Relaxed structures: Pm-3m SrHg(100) on Fm-3m TiC(100)

5 cells of SrHg(100) on 8 of TiC(100), with [02-1] along [001]; the film is strained by −2.0% and −2.0% in the plane and +1.8% along its normal. The learned potential PET-MAD placed the film on the substrate, for up to three pairs of terminations. DFT then relaxed up to 6 Å on each side of the interface, with the rest of the substrate held and the rest of the film rigid, and the same atoms of each slab alone.

The interface (48 C, 15 Hg, 15 Sr and 48 Ti atoms), relaxed in r2SCAN+rVV10:
126
Lattice="6.1178 6.1178 0 -6.1178 6.1178 0 0 0 38.4" pbc="T T F"
C -0.001 0 7.476
C -3.06 3.059 7.476
C -0.001 3.059 7.476
C 3.058 3.059 7.476
C -3.06 6.118 7.476
C -0.001 6.118 7.476
C 3.058 6.118 7.476
C -0.001 9.177 7.476
Ti -1.531 1.53 7.576
Ti 1.528 1.53 7.576
Ti -4.59 4.589 7.576
Ti -1.531 4.589 7.576
Ti 1.528 4.589 7.576
Ti 4.587 4.589 7.576
Ti -1.531 7.648 7.576
Ti 1.528 7.648 7.576
C 1.528 1.529 9.649
C -1.531 4.588 9.649
C 1.528 4.588 9.649
C 4.587 4.588 9.649
C -1.531 7.647 9.649
C 1.528 7.647 9.649
C 4.587 7.647 9.649
C 1.528 10.706 9.649
Ti -0.001 0.002 9.665
Ti -3.06 3.061 9.665
Ti -0.001 3.061 9.665
Ti 3.058 3.061 9.665
Ti -3.06 6.12 9.665
Ti -0.001 6.12 9.665
Ti 3.058 6.12 9.665
Ti -0.001 9.178 9.665
C 0 -0.001 11.802
Ti -1.53 1.532 11.81
Ti 1.528 1.532 11.81
C -3.059 3.058 11.802
C 0 3.058 11.802
C 3.059 3.058 11.802
Ti -4.589 4.591 11.81
Ti -1.53 4.591 11.81
Ti 1.528 4.591 11.81
Ti 4.587 4.591 11.81
C -3.059 6.117 11.802
C 0 6.117 11.802
C 3.058 6.117 11.802
Ti -1.53 7.65 11.81
Ti 1.528 7.649 11.81
C 0 9.176 11.802
Ti 0.003 3.06 13.944
Ti -0.002 6.122 13.95
Ti 3.055 9.177 13.946
C -1.528 1.528 13.976
C 1.531 1.532 13.98
Ti 3.062 3.061 13.957
C -1.532 4.592 13.975
C 1.532 4.591 13.979
Ti -3.061 6.122 13.951
Ti 3.06 6.115 13.95
C 1.526 7.648 13.98
C -1.532 7.652 13.983
Ti -0.004 9.177 13.958
C -1.528 10.705 13.983
C 1.527 10.704 13.98
Ti 0 12.232 13.952
Ti -1.522 1.524 16.068
Ti 1.535 1.535 16.087
C 0.001 3.068 16.117
Ti -1.538 4.594 16.064
Ti 1.534 4.595 16.083
C -6.109 6.118 16.147
C -3.068 6.118 16.143
C -0.007 6.12 16.141
C 3.064 6.119 16.145
Ti 1.524 7.644 16.086
Ti -1.535 7.656 16.104
C 3.059 9.168 16.122
Ti -1.525 10.7 16.107
Ti 1.522 10.7 16.09
C 3.056 3.067 16.166
C 0 9.17 16.169
Ti -0.009 3.084 18.114
Ti 3.073 9.153 18.123
Ti 3.043 3.084 18.229
Ti -6.096 6.126 18.181
Ti -3.078 6.108 18.171
Ti -0.027 6.11 18.163
Ti 3.082 6.129 18.172
Ti 0.009 9.154 18.237
C -1.502 1.537 18.371
C 1.524 1.551 18.399
C -1.553 4.581 18.367
C 1.512 4.61 18.4
C 4.599 4.598 18.383
C -1.546 7.638 18.386
C 1.542 7.631 18.406
C 1.537 10.685 18.395
Sr 0.255 2.381 20.983
Sr -3.515 3.773 20.995
Sr 1.452 6.137 21.008
Sr -2.15 7.374 21.061
Sr -1.082 11.004 21.071
Hg 2.625 3.657 22.998
Hg -0.983 4.874 23.018
Hg -4.683 6.141 23.016
Hg 3.866 7.397 23.018
Hg 0.25 8.6 22.996
Sr 1.439 6.133 25.046
Sr 0.21 2.457 25.061
Sr -3.452 3.695 25.059
Sr -2.227 7.352 25.052
Sr -1.015 11.032 25.052
Hg 2.662 3.686 27.141
Hg -1.009 4.91 27.141
Hg -4.68 6.134 27.141
Hg 3.885 7.357 27.141
Hg 0.215 8.581 27.141
Sr 0.21 2.454 29.117
Sr -3.461 3.677 29.117
Sr 1.433 6.124 29.117
Sr -2.238 7.348 29.117
Sr -1.014 11.019 29.117
Hg 2.658 3.675 31.071
Hg -1.013 4.899 31.071
Hg -4.683 6.122 31.071
Hg 3.882 7.346 31.071
Hg 0.211 8.569 31.071

The strained slab of Pm-3m SrHg(100) alone (15 Hg and 15 Sr atoms), relaxed in r2SCAN+rVV10:
30
Lattice="6.1178 6.1178 0 -6.1178 6.1178 0 0 0 23.04" pbc="T T F"
Sr 0.213 2.463 6.563
Sr -3.457 3.687 6.563
Sr 1.437 6.134 6.563
Sr -2.234 7.358 6.563
Sr -1.01 11.028 6.563
Hg 2.66 3.688 8.439
Hg -1.01 4.911 8.439
Hg -4.681 6.135 8.439
Hg 3.884 7.358 8.439
Hg 0.213 8.582 8.439
Sr 0.213 2.464 10.482
Sr -3.458 3.688 10.482
Sr 1.436 6.135 10.482
Sr -2.235 7.358 10.482
Sr -1.011 11.029 10.482
Hg 2.659 3.689 12.534
Hg -1.012 4.912 12.534
Hg -4.683 6.136 12.534
Hg 3.882 7.359 12.534
Hg 0.211 8.583 12.534
Sr 0.206 2.456 14.51
Sr -3.464 3.68 14.51
Sr 1.43 6.127 14.51
Sr -2.241 7.35 14.51
Sr -1.017 11.021 14.51
Hg 2.655 3.678 16.464
Hg -1.016 4.901 16.464
Hg -4.686 6.125 16.464
Hg 3.878 7.348 16.464
Hg 0.208 8.572 16.464

The interface (48 C, 15 Hg, 15 Sr and 48 Ti atoms), relaxed in r2SCAN+rVV10:
126
Lattice="6.1178 6.1178 0 -6.1178 6.1178 0 0 0 38.4" pbc="T T F"
C -0.001 0 7.637
C -3.06 3.059 7.637
C -0.001 3.059 7.637
C 3.058 3.059 7.637
C -3.06 6.118 7.637
C -0.001 6.118 7.637
C 3.058 6.118 7.637
C -0.001 9.177 7.637
Ti -1.531 1.53 7.737
Ti 1.528 1.53 7.737
Ti -4.59 4.589 7.737
Ti -1.531 4.589 7.737
Ti 1.528 4.589 7.737
Ti 4.587 4.589 7.737
Ti -1.531 7.648 7.737
Ti 1.528 7.648 7.737
Ti -0.001 0.002 9.826
C 1.528 1.529 9.81
Ti -3.06 3.061 9.826
Ti -0.001 3.061 9.826
Ti 3.058 3.061 9.826
C -1.531 4.588 9.81
C 1.528 4.588 9.81
C 4.587 4.588 9.81
Ti -3.06 6.12 9.826
Ti -0.001 6.12 9.826
Ti 3.058 6.12 9.826
C -1.531 7.647 9.81
C 1.528 7.647 9.81
C 4.587 7.647 9.81
Ti -0.001 9.178 9.826
C 1.528 10.706 9.81
C 0 -0.001 11.963
Ti -1.53 1.532 11.971
Ti 1.528 1.532 11.971
C -3.059 3.058 11.963
C 0 3.058 11.963
C 3.059 3.058 11.963
Ti -4.589 4.591 11.971
Ti -1.53 4.591 11.971
Ti 1.528 4.591 11.971
Ti 4.587 4.591 11.971
C -3.059 6.117 11.963
C 0 6.117 11.963
C 3.058 6.117 11.963
Ti -1.53 7.65 11.971
Ti 1.528 7.649 11.971
C 0 9.176 11.963
C 1.527 1.53 14.135
Ti 0 3.059 14.118
Ti 3.056 3.058 14.12
C -1.531 4.589 14.134
C 1.528 4.587 14.136
C 4.586 4.589 14.136
Ti -3.064 6.12 14.114
Ti 0 6.118 14.116
Ti 3.06 6.114 14.118
Ti 6.113 6.119 14.116
C -1.532 7.649 14.136
C 1.527 7.648 14.134
C 4.588 7.646 14.136
Ti -0.004 9.177 14.118
Ti 3.056 9.177 14.116
C 1.527 10.707 14.138
Ti -1.532 4.592 16.25
Ti 1.521 10.706 16.247
Ti 1.518 1.53 16.261
C -0.007 3.063 16.303
Ti 1.53 4.589 16.258
C -3.065 6.118 16.294
C -0.002 6.117 16.301
C 3.055 6.118 16.302
C 6.115 6.115 16.313
Ti -1.53 7.642 16.255
Ti 1.525 7.645 16.253
Ti 4.583 7.65 16.256
C -3.061 9.17 16.307
C 0.001 9.173 16.304
C 3.052 9.181 16.286
Ti -1.527 10.699 16.265
Ti -3.069 6.113 18.335
Ti 3.04 9.19 18.332
Ti -0.021 3.079 18.36
C 4.585 4.584 18.45
Ti 0.009 6.116 18.369
Ti 3.052 6.127 18.356
Ti 6.11 6.117 18.373
Ti -3.06 9.157 18.359
Ti 0.017 9.154 18.37
C 1.518 1.528 18.465
C -4.575 4.583 18.548
C -1.544 4.589 18.482
C 1.523 4.595 18.464
C -1.527 7.641 18.481
C 4.575 7.649 18.452
C 1.523 7.654 18.476
Hg 4.157 7.966 20.74
Hg -1.262 10.424 20.749
Hg 1.158 1.669 20.841
Hg 1.859 4.628 20.805
Hg -1.575 6.782 20.816
Sr -4.13 4.703 21.291
Sr 1.216 7.403 22.438
Sr -0.497 3.94 22.835
Sr -2.766 8.719 23.051
Sr 4.9 6.235 23.223
Hg 0.118 9.799 24.79
Hg 2.107 5.163 24.945
Hg 3.264 8.808 24.903
Hg -1.343 6.385 24.993
Hg 1.006 1.532 25.108
Sr -0.216 3.905 26.971
Sr -3.887 5.129 26.971
Sr 4.678 6.352 26.971
Sr 1.008 7.576 26.971
Sr -2.663 8.8 26.971
Hg 1.008 1.46 29.03
Hg -2.663 2.683 29.03
Hg 2.232 5.13 29.03
Hg -1.439 6.354 29.03
Hg -0.216 10.024 29.03
Sr -0.215 3.903 30.931
Sr -3.886 5.126 30.931
Sr 4.679 6.35 30.931
Sr 1.008 7.573 30.931
Sr -2.663 8.797 30.931

The strained slab of Pm-3m SrHg(100) alone (15 Hg and 15 Sr atoms), relaxed in r2SCAN+rVV10:
30
Lattice="6.1178 6.1178 0 -6.1178 6.1178 0 0 0 23.04" pbc="T T F"
Hg 0.977 1.444 6.506
Hg 2.211 5.085 6.507
Hg -1.465 6.323 6.503
Hg 3.448 8.765 6.502
Hg -0.264 9.997 6.502
Sr -0.242 3.881 8.425
Sr -3.916 5.099 8.41
Sr 4.652 6.324 8.422
Sr 0.983 7.55 8.409
Sr -2.691 8.767 8.426
Hg 0.98 1.428 10.468
Hg 2.204 5.104 10.469
Hg -1.467 6.325 10.465
Hg 3.425 8.773 10.465
Hg -0.24 9.995 10.465
Sr -0.244 3.878 12.495
Sr -3.914 5.102 12.495
Sr 4.651 6.325 12.495
Sr 0.98 7.549 12.495
Sr -2.691 8.773 12.495
Hg 0.98 1.433 14.555
Hg 2.204 5.103 14.555
Hg -1.467 6.327 14.555
Hg 3.427 8.774 14.555
Hg -0.243 9.998 14.555
Sr -0.243 3.876 16.456
Sr -3.914 5.099 16.456
Sr 4.651 6.323 16.456
Sr 0.98 7.546 16.456
Sr -2.69 8.77 16.456
